Relaxed structures: CdTe/CdS0.1875Te0.8125 on CdTe(110)

Each layer is strained to the substrate's lattice, and an alloy is one quasirandom cell.

A superlattice of the two layers (Cd64S6Te58), relaxed in r2SCAN:
128
Lattice="9.232 0 0 0 13.056 0 0 0 36.2323" pbc="T T T"
Cd 0 0.008 1.162
Cd 4.616 0.038 1.189
Te 2.315 4.916 1.181
Te 6.917 4.915 1.21
Cd 9.229 6.536 1.163
Cd 4.62 6.564 1.189
Te 2.315 11.449 1.217
Te 6.916 11.448 1.203
Te 0.001 1.645 3.478
Te 4.615 1.654 3.507
Cd 2.305 3.282 3.497
Cd 6.927 3.279 3.512
Te 4.616 8.179 3.509
Te 9.231 8.171 3.48
Cd 2.305 9.803 3.511
Cd 6.926 9.809 3.507
Cd 0.001 0.024 5.798
Cd 4.615 0.015 5.809
Te 2.305 4.91 5.812
Te 6.927 4.915 5.81
Cd 0.001 6.548 5.797
Cd 4.615 6.538 5.809
Te 2.305 11.443 5.81
Te 6.927 11.443 5.814
Te 0.003 1.65 8.115
Te 4.614 1.652 8.114
Cd 2.307 3.288 8.131
Cd 6.926 3.277 8.11
Te 0.001 8.171 8.114
Te 4.616 8.174 8.115
Cd 2.307 9.803 8.109
Cd 6.926 9.805 8.119
Cd 0.002 0.022 10.428
Cd 4.616 0.013 10.417
Te 6.928 4.913 10.412
Cd 0.003 6.545 10.43
Cd 4.615 6.538 10.42
Te 2.306 11.443 10.408
Te 6.928 11.444 10.423
Te 2.307 4.904 10.455
Te 4.619 1.642 12.725
Cd 6.929 3.268 12.706
Te 4.621 8.191 12.712
Te 9.231 8.18 12.739
Cd 2.306 9.811 12.71
Cd 6.929 9.827 12.739
Te 0.001 1.631 12.755
Cd 2.307 3.268 12.772
Te 6.918 4.915 14.991
Cd 0.004 6.528 15.036
Cd 4.616 6.559 15.008
Te 2.317 11.445 15.011
Cd 0.006 0.014 15.084
Cd 4.614 0.041 15.052
Te 2.318 4.91 15.08
Te 6.919 11.434 15.069
Cd 6.928 3.283 17.293
Cd 6.931 9.72 17.329
Cd 2.31 9.772 17.273
Te 0.03 1.698 17.372
Te 4.586 1.689 17.353
Te 0.031 8.107 17.377
Te 4.594 8.096 17.365
Cd 2.301 3.395 17.475
S 2.238 4.88 19.611
Te 6.967 4.928 19.578
Cd 4.426 6.281 19.585
Te 2.247 11.422 19.567
Te 6.993 11.424 19.583
Cd 4.619 12.959 19.573
Cd 0.008 0.108 19.71
Cd 0.161 6.467 19.695
Cd 2.154 3.229 21.626
Te 4.593 1.707 21.73
Cd 7.093 3.096 21.726
S 0.027 8.105 21.727
Te 4.598 8.146 21.706
Cd 2.143 9.608 21.745
Cd 7.099 9.576 21.73
S 0.037 1.683 21.753
Cd 0.017 0.129 23.838
Cd 0.008 6.621 23.838
Te 2.257 4.898 23.927
Te 6.981 4.9 23.915
Cd 4.617 6.455 23.944
Te 2.256 11.434 23.911
Te 6.981 11.424 23.915
Cd 4.609 13.015 23.945
Te 0.028 1.688 26.218
Te 4.575 1.68 26.221
Cd 6.926 3.273 26.218
Te 0.023 8.123 26.234
Te 4.594 8.11 26.241
Cd 2.299 9.794 26.2
Cd 6.935 9.753 26.211
Cd 2.283 3.407 26.347
S 2.243 4.898 28.467
Te 6.958 4.931 28.492
Cd 4.433 6.316 28.471
Cd 0.146 6.471 28.549
Te 2.255 11.431 28.493
Te 6.978 11.428 28.48
Cd 4.618 12.989 28.46
Cd 0 0.1 28.557
Cd 2.152 3.237 30.48
S 0.035 1.695 30.596
Te 4.589 1.717 30.635
Cd 7.09 3.107 30.646
S 0.025 8.1 30.593
Te 4.592 8.14 30.624
Cd 7.095 9.563 30.615
Cd 2.139 9.607 30.662
Cd 0.011 0.134 32.67
Cd 9.23 6.639 32.72
Te 2.243 4.904 32.778
Te 2.244 11.433 32.831
Te 6.99 11.429 32.78
Cd 4.612 12.982 32.819
Te 6.985 4.9 32.851
Cd 4.616 6.442 32.865
Te 4.61 1.637 35.1
Te 9.229 1.634 35.078
Cd 2.294 3.281 35.105
Te 4.619 8.186 35.111
Te 9.228 8.184 35.091
Cd 6.931 9.834 35.12
Cd 6.927 3.268 35.152
Cd 2.299 9.819 35.151
